Relaxed structures: Pnma SrH2(001) on I41/amd ZrSiO4(100)

3 cells of SrH2(001) on 2 of ZrSiO4(100), with [100] along [010]; the film is strained by +4.5% and +4.2% in the plane and −2.1% along its normal. The learned potential PET-MAD placed the film on the substrate, for up to three pairs of terminations. DFT then relaxed up to 6 Å on each side of the interface, with the rest of the substrate held and the rest of the film rigid, and the same atoms of each slab alone.

The interface (60 H, 96 O, 24 Si, 30 Sr and 24 Zr atoms), relaxed in r2SCAN+rVV10:
234
Lattice="0 6.6055 0 -11.9793 0 0 0 0 50.4" pbc="T T F"
O -7.23 3.301 7.18
O -1.24 3.301 7.18
O -6.248 6.604 7.179
O -0.259 6.604 7.179
O -8.592 1.187 8.224
O -2.603 1.187 8.224
O -10.872 2.111 8.223
O -4.883 2.111 8.223
Si -6.021 3.301 8.238
Si -0.032 3.301 8.238
O -10.873 4.492 8.222
O -4.884 4.492 8.222
O -8.594 5.413 8.222
O -2.605 5.413 8.222
Si -7.455 6.603 8.238
Si -1.465 6.603 8.238
Zr -8.914 3.301 8.4
Zr -2.924 3.301 8.4
Zr -10.554 6.603 8.399
Zr -4.564 6.603 8.399
O -6.999 3.302 9.586
O -1.009 3.302 9.586
O -6.476 6.604 9.586
O -0.487 6.604 9.586
O -9.387 3.302 10.436
O -3.398 3.302 10.436
O -10.081 6.604 10.437
O -4.091 6.604 10.437
Zr -6.009 0 11.649
Zr -0.019 0 11.649
Zr -7.467 3.303 11.649
Zr -1.478 3.303 11.649
O -7.924 1.22 11.656
O -1.935 1.22 11.656
O -11.543 2.082 11.657
O -5.554 2.082 11.657
Si -10.474 3.302 11.653
Si -4.484 3.302 11.653
O -11.543 4.522 11.658
O -5.553 4.522 11.658
O -7.923 5.385 11.658
O -1.933 5.385 11.658
Si -8.993 6.604 11.653
Si -3.003 6.604 11.653
O -10.058 0 12.871
O -4.068 0 12.871
O -9.409 3.303 12.871
O -3.419 3.303 12.871
O -6.414 0 13.738
O -0.424 0 13.738
O -7.063 3.303 13.738
O -1.073 3.303 13.738
Zr -10.482 0 14.956
Si -7.487 0 14.956
Zr -4.492 0 14.956
Si -1.497 0 14.956
O -8.56 1.218 14.956
O -2.571 1.218 14.956
O -10.906 2.085 14.956
O -4.917 2.085 14.956
Zr -8.985 3.303 14.956
Si -5.99 3.303 14.956
Zr -2.995 3.303 14.956
Si 0 3.303 14.956
O -10.906 4.521 14.956
O -4.917 4.521 14.956
O -8.56 5.387 14.956
O -2.571 5.387 14.956
O -6.414 0 16.174
O -0.424 0 16.174
O -7.063 3.303 16.174
O -1.073 3.303 16.174
O -10.058 0 17.041
O -4.068 0 17.041
O -9.409 3.303 17.041
O -3.419 3.303 17.041
Si -8.985 0 18.259
Zr -5.99 0 18.259
Si -2.995 0 18.259
Zr 0 0 18.259
O -7.911 1.218 18.259
O -1.922 1.218 18.259
O -11.555 2.085 18.259
O -5.565 2.085 18.259
Si -10.482 3.303 18.259
Zr -7.487 3.303 18.259
Si -4.492 3.303 18.259
Zr -1.497 3.303 18.259
O -11.555 4.521 18.259
O -5.565 4.521 18.259
O -7.911 5.387 18.259
O -1.922 5.387 18.259
O -10.058 0 19.477
O -4.068 0 19.477
O -9.409 3.303 19.477
O -3.419 3.303 19.477
O -6.414 0 20.343
O -0.424 0 20.343
O -7.063 3.303 20.343
O -1.073 3.303 20.343
O -8.565 1.219 21.547
O -2.574 1.214 21.542
O -10.902 2.089 21.541
O -4.914 2.087 21.544
Zr -10.479 0.008 21.573
Si -7.492 0.005 21.553
Zr -4.489 0.005 21.551
Si -1.495 0.002 21.562
Zr -8.989 3.302 21.557
Si -5.988 3.303 21.558
Zr -2.996 3.296 21.568
Si -0.001 3.301 21.561
O -10.916 4.529 21.574
O -4.921 4.526 21.572
O -8.558 5.387 21.573
O -2.561 5.382 21.578
O -6.419 0.043 22.767
O -0.424 0.041 22.782
O -7.053 3.272 22.781
O -1.066 3.258 22.781
O -4.051 0.041 23.632
O -9.436 3.278 23.626
O -10.03 0.064 23.675
O -3.46 3.242 23.656
O -11.56 4.502 24.848
O -5.562 4.534 24.823
O -7.904 5.414 24.792
O -1.904 5.391 24.803
Zr -5.949 6.604 24.825
Si -8.98 0.022 24.926
Si -10.457 3.309 24.896
Si -4.486 3.32 24.918
Zr -1.536 3.319 24.871
Zr -7.524 3.358 24.851
Zr -11.944 6.56 24.869
Si -2.998 6.586 24.871
O -7.88 1.235 25.023
O -1.954 1.231 24.966
O -11.516 2.063 25.018
O -5.576 2.105 25.081
O -9.343 3.331 26.069
O -3.421 3.435 26.124
O -4.051 6.545 26.098
O -10.012 6.526 26.161
H -6.476 6.339 26.697
H -0.556 0.014 26.766
H -1.086 3.165 26.772
H -7.004 3.752 26.799
Sr -2.95 1.58 27.738
Sr -10.945 1.701 27.681
Sr -6.786 1.698 27.947
H -11.068 3.995 27.852
Sr -4.837 5.053 28.081
Sr -9.048 4.798 28.223
H -4.836 2.808 28.555
H -4.907 0.6 28.712
H -8.914 2.283 28.725
H -0.955 1.977 28.827
Sr -0.883 4.443 28.996
H -2.665 6.073 29.006
H -7.42 6.383 29.177
H -10.88 6.453 29.373
H -6.904 2.624 30.401
H -2.721 2.856 30.353
H -11.126 2.885 30.457
Sr -8.933 1.087 30.89
Sr -4.91 1.168 30.943
H -4.913 5.204 30.909
Sr -0.886 1.08 30.975
H -8.933 5.097 30.989
H -0.926 5.231 31.207
H -10.904 0.446 32.131
H -6.911 0.446 32.131
H -2.918 0.446 32.131
Sr -10.904 4.556 32.386
Sr -6.911 4.556 32.386
Sr -2.918 4.556 32.386
H -8.907 2.634 32.892
H -4.914 2.634 32.892
H -0.921 2.634 32.892
H -8.908 5.935 33.914
H -4.915 5.935 33.914
H -0.921 5.935 33.914
Sr -10.904 1.253 34.42
Sr -6.911 1.253 34.42
Sr -2.918 1.253 34.42
H -10.904 3.748 34.674
H -6.911 3.748 34.674
H -2.918 3.748 34.674
H -8.908 1.862 35.699
H -4.915 1.862 35.699
H -0.921 1.862 35.699
Sr -8.908 4.358 35.954
Sr -4.915 4.358 35.954
Sr -0.921 4.358 35.954
H -10.903 6.28 36.46
H -6.91 6.28 36.46
H -2.917 6.28 36.46
H -10.902 2.978 37.482
H -6.909 2.978 37.482
H -2.916 2.978 37.482
Sr -8.908 1.054 37.988
Sr -4.914 1.054 37.988
Sr -0.921 1.054 37.988
H -8.908 5.165 38.242
H -4.914 5.165 38.242
H -0.921 5.165 38.242
H -10.904 0.453 39.253
H -6.911 0.453 39.253
H -2.918 0.453 39.253
Sr -10.903 4.549 39.474
Sr -6.91 4.549 39.474
Sr -2.917 4.549 39.474
H -8.909 2.684 39.98
H -4.916 2.684 39.98
H -0.923 2.684 39.98
H -8.909 5.927 40.914
H -4.916 5.927 40.914
H -0.923 5.927 40.914
Sr -10.901 1.194 41.619
Sr -6.908 1.194 41.619
Sr -2.914 1.194 41.619
H -10.903 3.637 41.711
H -6.91 3.637 41.711
H -2.916 3.637 41.711
Sr -8.903 4.421 42.836
Sr -4.91 4.421 42.836
Sr -0.917 4.421 42.836
H -8.905 1.98 42.875
H -4.912 1.98 42.875
H -0.919 1.98 42.875
H -10.9 5.798 43.265
H -6.907 5.798 43.265
H -2.913 5.798 43.265

The strained slab of Pnma SrH2(001) alone (60 H and 30 Sr atoms), relaxed in r2SCAN+rVV10:
90
Lattice="0 6.6055 0 -11.9793 0 0 0 0 30.24" pbc="T T F"
H -8.913 6.408 7.027
H -4.92 6.408 7.027
H -0.926 6.408 7.027
H -10.91 3.642 7.404
H -6.917 3.642 7.404
H -2.924 3.642 7.404
Sr -10.91 1.198 7.478
Sr -6.917 1.198 7.478
Sr -2.924 1.198 7.478
H -8.913 1.972 8.589
H -4.92 1.972 8.589
H -0.927 1.972 8.589
Sr -8.913 4.426 8.695
Sr -4.92 4.426 8.695
Sr -0.927 4.426 8.695
H -10.911 6.293 9.395
H -6.918 6.293 9.395
H -2.925 6.293 9.395
H -10.911 2.951 10.294
H -6.918 2.951 10.294
H -2.925 2.951 10.294
Sr -8.915 1.074 10.846
Sr -4.922 1.074 10.846
Sr -0.929 1.074 10.846
H -8.915 5.165 11.04
H -4.922 5.165 11.04
H -0.929 5.165 11.04
H -10.912 0.46 12.069
H -6.918 0.46 12.069
H -2.925 0.46 12.069
Sr -10.912 4.57 12.324
Sr -6.919 4.57 12.324
Sr -2.926 4.57 12.324
H -8.915 2.648 12.83
H -4.922 2.648 12.83
H -0.928 2.648 12.83
H -8.915 5.949 13.852
H -4.922 5.949 13.852
H -0.929 5.949 13.852
Sr -10.912 1.268 14.358
Sr -6.919 1.268 14.358
Sr -2.926 1.268 14.358
H -10.912 3.763 14.612
H -6.918 3.763 14.612
H -2.925 3.763 14.612
H -8.915 1.876 15.637
H -4.922 1.876 15.637
H -0.929 1.876 15.637
Sr -8.915 4.372 15.893
Sr -4.922 4.372 15.893
Sr -0.929 4.372 15.893
H -10.911 6.294 16.398
H -6.918 6.294 16.398
H -2.925 6.294 16.398
H -10.91 2.993 17.42
H -6.917 2.993 17.42
H -2.924 2.993 17.42
Sr -8.915 1.069 17.926
Sr -4.922 1.069 17.926
Sr -0.929 1.069 17.926
H -8.915 5.179 18.18
H -4.922 5.179 18.18
H -0.929 5.179 18.18
H -10.912 0.468 19.191
H -6.918 0.468 19.191
H -2.925 0.468 19.191
Sr -10.911 4.563 19.412
Sr -6.918 4.563 19.412
Sr -2.924 4.563 19.412
H -8.917 2.698 19.918
H -4.924 2.698 19.918
H -0.931 2.698 19.918
H -8.917 5.942 20.852
H -4.924 5.942 20.852
H -0.931 5.942 20.852
Sr -10.908 1.208 21.557
Sr -6.915 1.208 21.557
Sr -2.922 1.208 21.557
H -10.91 3.651 21.649
H -6.917 3.651 21.649
H -2.924 3.651 21.649
H -8.913 1.995 22.813
H -4.92 1.995 22.813
H -0.926 1.995 22.813
Sr -8.91 4.436 22.774
Sr -4.917 4.436 22.774
Sr -0.924 4.436 22.774
H -10.907 5.813 23.203
H -6.914 5.813 23.203
H -2.921 5.813 23.203
